Relaxed structures: amorphous Si89Al11 oxynitride with 35% N

A learned potential made each cell by melting and quenching, and DFT then relaxed it at 0 K.

A cell of the glass, with its volume free (Al4N22O41Si34), relaxed in r2SCAN+rVV10:
101
Lattice="10.8589 0 0 0 10.8589 0 0 0 10.8589" pbc="T T T"
O 8.17 8.985 0.006
Si 1.026 4.485 0.327
O 2.312 5.532 0.59
Si 7.57 10.359 0.632
Si 9.537 6.246 0.717
Si 6.664 6.586 0.757
N 1.185 10.731 0.955
Al 0.135 1.423 1.076
N 5.946 5.065 1.062
N 3.41 9.574 1.149
N 0.002 5.588 1.321
O 6.12 10.348 1.294
N 0.91 3.131 1.373
O 8.184 6.433 1.467
O 5.925 7.713 1.524
O 8.745 10.708 1.709
Si 1.525 6.271 1.84
O 1.381 7.877 1.876
Si 1.905 9.468 1.996
Si 4.731 10.133 2.113
O 4.242 3.407 2.366
Si 5.348 4.593 2.606
O 4.503 0.797 2.839
Si 1.362 3.564 2.989
N 1.961 5.198 3.142
O 2.236 2.045 3.201
Al 5.67 7.517 3.228
Si 8.803 0.273 3.267
Si 3.883 2.17 3.335
N 10.373 1.048 3.444
N 4.78 9.08 3.421
O 7.602 1.358 3.485
O 6.506 3.81 3.474
N 4.726 5.906 3.467
N 2.073 9.898 3.631
Al 1.299 0.602 3.971
O 7.243 7.453 4.011
Si 7.459 2.797 4.238
Si 3.156 5.932 4.159
O 8.451 9.865 4.207
O 8.973 3.348 4.321
O 2.712 7.476 4.278
Si 3.364 8.979 4.331
O 0.544 3.345 4.392
Si 10.174 2.312 4.707
O 3.981 2.727 4.879
Si 7.971 8.496 4.938
O 1.459 1.048 5.617
N 2.955 5.333 5.738
O 7.089 2.5 5.796
O 9.307 8.042 5.754
O 3.916 9.17 5.809
Si 3.603 3.764 6.108
O 6.814 8.792 6.148
N 9.7 1.475 6.189
Si 8.075 1.709 6.808
O 4.999 4.065 6.834
Al 5.097 8.468 6.803
O 7.545 0.197 6.957
Si 2.088 1.352 7.068
Si 3.149 6.448 7.098
N 2.513 3.011 7.217
Si 9.938 8.312 7.228
N 4.838 6.745 7.25
N 0.233 9.631 7.265
Si 10.494 0.437 7.428
O 2.367 7.871 7.366
N 2.938 10.767 7.512
O 7.16 5.118 7.599
Si 7.151 9.656 7.585
Si 5.556 5.286 7.736
O 10.74 6.969 7.736
Si 1.896 9.373 7.871
O 0.816 1.318 8.102
O 9.513 4.726 8.084
N 8.439 8.612 8.189
N 5.551 9.681 8.173
O 4.93 1.644 8.311
O 2.761 5.447 8.307
Si 4.398 0.07 8.436
N 8.122 2.448 8.35
Si 8.083 4.133 8.501
Si 2.193 3.98 8.648
O 9.471 0.274 8.672
Si 10.475 5.773 8.817
O 5.239 4.85 9.286
N 0.734 4.566 9.492
O 2 9.361 9.52
Si 8.762 1.402 9.604
Si 8.246 7.869 9.696
Si 4.26 2.084 9.78
O 2.993 3.144 9.806
N 3.735 0.501 10.039
N 9.574 6.732 9.994
O 6.92 6.956 10.032
O 7.654 4.244 10.092
O 7.525 0.616 10.316
Si 6.051 4.165 10.506
O 9.797 1.883 10.737
O 5.442 2.682 10.712
Si 2.561 10.357 10.728

A cell of the glass, with its volume free (Al4N22O41Si34), relaxed in r2SCAN+rVV10:
101
Lattice="10.7899 0 0 0 10.7899 0 0 0 10.7899" pbc="T T T"
Si 5.652 2.026 0.232
Si 0.714 5.178 0.209
O 6.673 7.685 0.309
Si 10.757 1.469 0.372
N 9.399 2.502 0.379
O 4.493 0.944 0.581
Si 7.568 8.967 0.79
O 0.434 8.954 0.889
O 6.426 10.104 0.984
Si 4.786 10.179 0.95
O 1.167 3.912 1.118
Si 8.02 3.2 1.156
O 0.084 6.369 1.194
O 6.738 2.239 1.469
O 0.007 0.638 1.741
O 5.953 5.383 1.782
Si 0.517 7.743 2.011
O 8.284 8.797 2.208
O 3.757 3.72 2.317
Si 2.101 3.569 2.396
O 8.339 4.167 2.446
O 4.14 9.854 2.372
N 2.126 7.615 2.614
Si 4.768 4.838 2.923
O 1.754 2.114 3.019
Si 7.26 5.249 2.982
Si 0.905 0.726 3.083
Si 2.953 9.049 3.085
O 1.663 4.798 3.329
O 1.835 10.216 3.345
O 7.959 6.606 3.492
O 3.913 5.992 3.627
N 10.465 8.033 3.554
Si 8.737 8.087 3.575
Si 2.297 6.241 3.716
N 6.085 4.523 3.961
O 10.532 0.674 4.172
O 3.771 8.535 4.406
O 5.694 10.496 4.513
O 7.927 1.02 4.708
O 8.25 9.019 4.83
N 1.411 6.492 5.116
O 5.632 2.177 5.231
Si 0.514 7.911 5.204
Si 9.442 0.956 5.279
Si 4.796 9.396 5.285
Si 6.471 0.815 5.393
Si 6 3.736 5.429
O 9.731 2.436 5.861
O 1.813 0.865 6.029
O 1.56 3.646 6.031
O 7.451 3.834 6.132
O 9.95 7.826 6.141
O 4.725 4.348 6.22
O 5.858 8.619 6.206
Al 0.823 5.204 6.303
Si 8.972 9.128 6.314
O 3.884 10.224 6.312
N 1.41 8.884 6.43
N 9.592 10.704 6.614
Si 1.812 2.297 6.799
Si 8.887 3.478 6.766
Si 2.339 10.27 6.754
N 9.865 4.766 6.963
N 6.575 0.432 7.14
Si 6.425 9.421 7.537
O 3.248 2.403 7.584
Si 4.281 3.665 7.632
N 8.007 8.803 7.681
N 0.855 6.28 7.818
O 0.735 1.882 8.025
Si 1.255 7.9 7.963
Al 9.912 0.982 8.109
O 5.731 3.004 8.064
Si 6.775 1.768 8.285
N 8.561 2.504 8.302
O 3.461 4.825 8.374
Si 10.193 5.641 8.362
N 2.583 10.414 8.506
N 2.842 7.733 8.661
O 8.899 6.553 8.83
N 5.401 8.982 8.79
Si 8.989 8.157 8.911
N 10.71 8.556 8.906
Si 3.647 9.198 9.094
Al 1.601 0.903 9.312
Si 3.258 6.15 9.315
N 10.406 4.611 9.745
N 10.554 0.317 9.821
O 6.537 1.313 9.807
Si 9.02 3.57 9.844
N 4.838 6.293 9.995
Si 5.341 7.89 10.185
Si 10.434 9.45 10.336
O 2.089 5.78 10.395
N 8.761 9.031 10.391
O 4.994 3.437 10.647
N 7.629 4.218 10.579
Al 5.901 4.941 10.706
O 1.528 1.805 10.767
N 4.059 8.981 10.777

A cell of the glass, with its volume free (Al4N22O41Si34), relaxed in r2SCAN+rVV10:
101
Lattice="10.8191 0 0 0 10.8191 0 0 0 10.8191" pbc="T T T"
Si 2.525 2.686 0.289
O 7.993 3.845 0.314
Si 6.578 3.161 0.43
N 7.743 8.539 0.385
Si 6.336 9.537 0.478
N 1.016 2.138 0.686
Si 3.976 4.543 0.785
N 5.012 8.582 1.17
N 6.939 0.096 1.286
Si 5.711 7.019 1.35
Si 8.69 10.751 1.347
N 9.767 1.232 1.517
O 0.267 4.762 1.497
N 9.913 7.194 1.551
N 3.319 3.207 1.732
N 4.332 5.937 1.708
Si 8.406 8.018 1.879
O 6.246 2.72 1.977
Si 0.391 1.73 2.235
Si 6.326 1.177 2.461
Si 0.069 6.059 2.456
O 1.631 6.658 2.637
N 6.999 7.17 2.594
N 8.807 9.557 2.647
O 1.012 0.375 2.988
O 4.854 0.629 2.987
Si 3.175 6.23 2.996
Si 2.642 3.301 3.293
N 0.941 2.924 3.357
N 7.485 1.065 3.688
O 2.959 4.816 3.801
N 10.187 5.289 3.862
O 3.93 7.313 3.964
Si 8.089 10.284 4.033
Si 7.092 7.559 4.255
O 0.796 8.892 4.324
Si 4.04 0.841 4.357
O 3.371 2.292 4.368
Si 1.202 10.462 4.376
Si 10.802 3.752 4.492
O 8.74 7.442 4.495
N 6.826 9.239 4.612
O 2.843 10.504 4.712
O 9.462 2.867 4.839
Si 8.305 1.746 5.051
Si 9.598 6.23 5.153
N 8.953 0.159 5.349
N 6.187 6.772 5.474
Si 4.478 7.055 5.492
N 4.908 0.383 5.741
O 0.649 0.192 5.837
O 0.92 4.107 5.757
O 0.332 6.662 5.78
Si 0.692 8.255 5.839
Si 5.868 9.726 5.906
O 3.439 6.078 6.162
O 4.58 8.668 6.179
N 7.205 2.14 6.27
O 8.598 5.699 6.305
Al 1.788 5.459 6.437
O 10.152 8.82 6.476
Al 3.171 9.874 6.536
Si 10.03 10.443 6.503
O 2.035 8.558 6.605
O 6.157 4.634 6.77
Si 7.027 5.995 6.814
Si 5.982 1.112 6.909
O 6.558 10.394 7.231
Si 6.785 3.32 7.446
N 5.423 2.31 7.972
O 3.01 10.741 7.997
O 1.679 5.773 8.073
O 9.717 10.661 8.057
O 6.918 6.684 8.249
O 7.929 3.814 8.402
O 8.092 8.705 8.802
Si 9.356 9.584 9.233
Si 2.511 0.257 9.495
Al 2.433 6.265 9.465
O 9.617 2.017 9.63
Si 4.938 2.37 9.608
O 0.909 0.402 9.705
Al 9.02 3.619 9.721
O 10.599 4.341 9.729
Si 7.54 7.325 9.705
O 3.612 7.459 9.79
O 10.542 8.575 9.764
O 8.973 6.491 9.936
O 5.485 9.625 9.858
N 3.364 1.733 9.97
O 6.314 1.808 10.319
N 5.128 3.883 10.547
O 0.91 6.493 10.537
Si 4.149 8.81 10.492
O 2.942 9.884 10.526
Si 10.56 1.226 10.611
N 2.501 4.524 10.563
Si 10.237 7.239 10.63
O 9.326 10.556 10.596
O 6.355 6.554 10.718
Si 0.797 4.799 10.806

A cell of the glass, with its volume free (Al4N22O41Si34), relaxed in r2SCAN+rVV10:
101
Lattice="10.8433 0 0 0 10.8433 0 0 0 10.8433" pbc="T T T"
O 3.878 3.258 0.209
O 7.773 6.228 0.484
Si 0.925 4.809 0.568
Si 8.728 10.115 0.717
N 0.832 6.513 0.813
Si 2.414 7.187 0.766
O 7.1 10.321 0.766
N 10.268 4.121 0.948
N 9.526 8.585 0.888
Si 7.433 4.73 0.971
O 5.855 4.618 1.099
O 5.939 1.997 1.257
Si 4.998 3.295 1.394
O 2.502 8.635 1.425
O 9.444 0.369 1.632
Si 6.29 0.481 1.72
O 3.249 6.109 1.747
Si 10.497 7.449 1.687
O 1.788 3.958 1.795
O 4.865 10.704 2.129
O 1.024 10.604 2.336
O 8.088 4.266 2.413
Si 9.66 4.599 2.69
Si 2.975 4.798 2.652
N 9.853 6.262 2.768
Si 1.796 9.255 2.755
Si 10.431 0.282 2.905
N 4.261 3.701 2.915
O 7.324 0.616 2.961
Al 1.569 2.522 3.057
N 0.508 8.178 3.081
O 2.902 1.418 3.22
N 10.737 1.88 3.323
Si 4.022 0.259 3.46
N 3.15 9.584 3.777
Si 10.425 7.181 4.085
N 2.254 4.305 4.206
O 9.815 10.373 4.191
N 10.275 4.126 4.336
Si 7.061 0.924 4.488
N 5.285 1.001 4.54
Si 3.843 3.545 4.635
O 4.167 6.748 4.553
Si 9.899 2.444 4.702
O 8.906 7.794 4.689
Si 3.962 8.391 4.726
O 5.485 8.856 4.845
N 8.204 2.082 5.11
Si 0.852 4.826 5.239
O 6.799 6.194 5.312
N 0.493 6.506 5.333
O 4.907 4.465 5.424
Al 9.058 9.498 5.485
O 7.478 10.503 5.512
Si 5.209 6.025 5.623
N 3.45 2.398 5.88
O 10.765 1.848 5.967
Si 7.996 7.06 5.95
O 3.163 8.437 6.133
Si 4.786 1.313 6.177
Al 6.127 9.559 6.274
O 1.828 10.706 6.304
O 10.292 8.756 6.531
O 7.435 8.398 6.683
O 6.101 2.086 6.791
Si 7.719 2.27 6.789
N 1.341 4.273 6.801
N 9.183 6.209 6.828
Si 10.677 7.21 6.832
N 4.6 10.613 6.909
Si 0.774 0.893 6.974
Si 3.058 9.826 6.971
Si 2.496 3.046 7.182
O 8.29 3.702 7.18
O 4.988 6.45 7.189
O 8.227 1.199 7.903
O 1.679 1.851 7.904
O 10.577 0.186 7.951
Si 8.566 5.084 7.956
N 0.935 6.885 8.071
O 3.579 3.432 8.321
Al 0.834 5.093 8.434
O 2.592 9.288 8.407
N 7.158 5.536 8.73
Si 5.56 6.173 8.708
Si 9.413 0.737 8.928
O 9.865 4.606 9.031
Si 1.728 8.064 9.023
N 8.986 7.51 9.22
O 4.466 5.373 9.583
O 6.046 7.498 9.579
O 9.871 2.069 9.785
Si 3.421 4.148 9.762
Si 7.6 6.886 9.804
O 0.573 8.832 9.846
N 1.743 4.52 9.95
N 9.107 10.282 9.919
Si 9.81 8.689 9.969
O 2.795 7.346 10.056
Si 9.499 3.516 10.375
O 7.928 3.633 10.687

A cell of the glass, with its volume free (Al5N23O41Si34), relaxed in r2SCAN+rVV10:
103
Lattice="11.1723 0 0 0 11.1723 0 0 0 11.1723" pbc="T T T"
O 0.195 8.088 0.265
Si 3.797 1.6 0.39
Si 5.857 0.396 0.533
Si 9.765 8.134 0.475
O 8.659 0.918 0.741
Si 1.176 4.531 0.657
O 9.209 9.617 0.753
N 0.731 2.947 0.926
O 4.248 0.128 1.148
O 5.406 4.703 1.103
O 0.369 0.598 1.164
O 2.768 5.056 1.255
O 0.213 5.441 1.587
O 9.388 7.1 1.678
N 3.881 2.568 1.784
Si 4.071 4.223 1.911
O 6.353 0.826 2.042
Si 8.335 1.357 2.252
Si 0.241 1.851 2.266
O 7.617 2.874 2.416
Si 10.251 6.072 2.581
Al 4.658 1.149 2.688
N 9.884 2.174 2.835
O 9.324 4.899 3.28
O 1.353 1.581 3.424
Si 8.814 3.371 3.428
O 4.063 4.84 3.386
O 8.288 0.297 3.568
O 5.87 6.965 3.575
O 10.928 6.915 3.786
N 3.818 0.523 4.124
Si 5.146 5.636 4.27
Si 2.213 0.93 4.642
O 4.868 9.282 4.671
O 6.173 4.527 4.752
N 8.119 2.681 4.941
Si 5.587 7.864 4.941
Si 7.913 0.914 5.022
Si 4.845 10.821 5.106
O 1.513 10.686 5.163
N 6.334 0.424 5.403
Si 10.902 6.803 5.413
N 4.521 6.634 5.531
O 2.404 2.012 5.805
O 0.448 5.358 5.753
O 6.915 8.166 5.788
N 9.296 6.716 6.029
Al 6.641 3.671 6.135
O 10.531 3.013 6.211
N 0.714 8.002 6.162
Si 1.144 9.686 6.398
Si 8.987 2.671 6.461
N 8.69 0.939 6.635
Si 8.234 7.895 6.702
O 4.472 11.017 6.787
Si 0.092 4.282 6.922
Si 5.992 0.721 7.08
N 8.145 4.035 7.135
O 8.81 9.366 7.051
Si 4.292 6.273 7.162
N 5.738 2.381 7.302
Si 8.875 5.566 7.339
O 5.2 4.867 7.358
N 2.52 9.13 7.358
O 0.155 10.549 7.433
Al 2.361 2.199 7.512
Si 1.71 7.577 7.573
N 1.249 3.585 7.849
N 2.648 6.07 7.751
Si 8.574 10.8 7.877
O 10.321 5.135 7.967
N 7.884 6.795 8.037
O 4.826 7.481 8.026
Si 3.431 10.396 8.069
N 6.817 10.835 8.093
N 2.373 0.535 8.24
Si 5.122 3.55 8.356
O 3.496 3.43 8.621
Si 2.17 4.662 8.706
Si 0.826 11.168 8.813
O 0.755 7.673 8.888
N 4.489 9.919 9.294
Si 6.158 9.999 9.411
N 9.224 10.826 9.391
O 0.215 1.299 9.642
Al 4.403 8.041 9.632
O 5.836 3.934 9.744
Si 7.656 7.189 9.655
O 6.459 8.346 9.727
O 1.105 10.054 9.953
N 1.696 5.047 10.275
O 9.048 7.662 10.275
Si 1.248 8.464 10.255
O 4.602 6.204 10.387
O 7.177 5.975 10.632
N 2.812 7.967 10.611
O 2.471 1.502 10.742
O 5.209 1.583 10.719
Si 5.808 5.169 10.783
N 6.84 10.566 10.873
Si 8.609 10.774 10.916
Al 2.93 6.243 10.993
Si 0.874 1.552 11.098

A cell of the glass, with its volume free (Al4N22O41Si34), relaxed in r2SCAN+rVV10:
101
Lattice="10.7334 0 0 0 10.7334 0 0 0 10.7334" pbc="T T T"
N 2.178 3.907 0.232
O 9.803 5.612 0.271
O 1.976 9.944 0.276
Si 0.813 2.927 0.387
Si 7.419 2.147 0.545
Si 2.408 5.564 0.643
O 7.643 3.785 0.671
N 4.729 9.98 0.707
O 1.126 1.485 0.9
O 8.847 1.467 0.883
Si 3.756 3.481 0.861
Si 9.018 10.542 0.931
N 4.028 5.167 1.069
O 6.051 6.9 1.319
O 7.56 9.933 1.442
Si 1.137 10.688 1.486
O 6.343 1.474 1.566
N 10.383 10.031 1.669
Si 6.078 10.572 1.701
N 10.651 3.69 1.75
Si 10.423 5.411 1.759
N 1.384 6.078 1.976
O 3.867 2.455 2.101
Si 5.051 5.868 2.158
Si 3.807 9.76 2.199
O 2.994 8.322 2.28
N 2.491 0.106 2.578
N 9.266 5.948 2.921
Si 2.467 6.995 3.023
N 6.061 4.895 3.069
N 5.251 10.065 3.119
Si 2.945 1.637 3.196
O 1.828 2.766 3.443
Si 0.301 3.25 3.392
Si 7.736 5.244 3.476
N 4.055 6.362 3.515
O 8.125 3.703 3.892
O 10.269 1.964 4.044
Al 10.396 6.251 4.343
O 1.312 7.378 4.266
O 7.16 1.063 4.375
Si 5.408 5.755 4.505
N 0.249 4.527 4.596
N 7.039 6.42 4.617
O 3.517 1.337 4.675
Al 6.132 10.385 4.72
Si 7.487 2.539 4.861
N 7.564 9.251 5.347
O 2.362 9.672 5.504
Si 10.004 1.76 5.624
O 6.171 3.109 5.575
O 9.404 7.141 5.6
Si 7.639 7.606 5.621
Si 1.978 8.14 5.673
O 9.832 0.181 5.844
Si 3.424 0.227 5.876
O 3.262 7.22 5.89
O 8.636 2.509 6.044
O 4.919 10.402 6.012
Si 0.955 4.118 6.087
O 2.526 4.496 6.072
N 4.973 5.286 6.105
Si 8.569 10.068 6.447
Si 3.428 5.745 6.586
N 0.416 2.498 6.717
Si 5.891 4.033 6.845
O 0.904 7.667 6.793
O 2.719 0.932 7.14
Si 10.065 7.494 7.13
O 7.167 7.303 7.162
O 0.338 4.93 7.34
O 7.249 4.719 7.425
O 7.754 0.283 7.489
N 9.453 9.018 7.492
Al 1.337 1.442 7.995
O 5.173 3.106 7.964
O 3.098 6.078 8.112
Si 7.731 6.111 8.104
O 9.345 6.426 8.098
Al 10.387 3.605 8.226
O 0.747 10.62 8.719
N 3.25 8.984 8.987
Si 10.043 9.599 8.954
Si 7.397 0.096 9.069
O 4.293 0.827 9.223
O 9.041 3.854 9.221
Si 3.514 7.248 9.18
O 6.14 9.786 9.182
Si 5.286 2.122 9.265
O 0.623 2.599 9.375
N 5.121 7.185 9.379
O 0.363 8.445 9.493
Si 1.709 9.4 9.562
N 6.888 1.626 9.688
Si 4.594 9.997 9.722
N 7.475 5.983 9.807
N 8.833 10.254 9.888
Si 8.52 4.765 10.42
O 2.443 6.814 10.36
O 4.818 3.052 10.484
Si 6.147 6.723 10.463
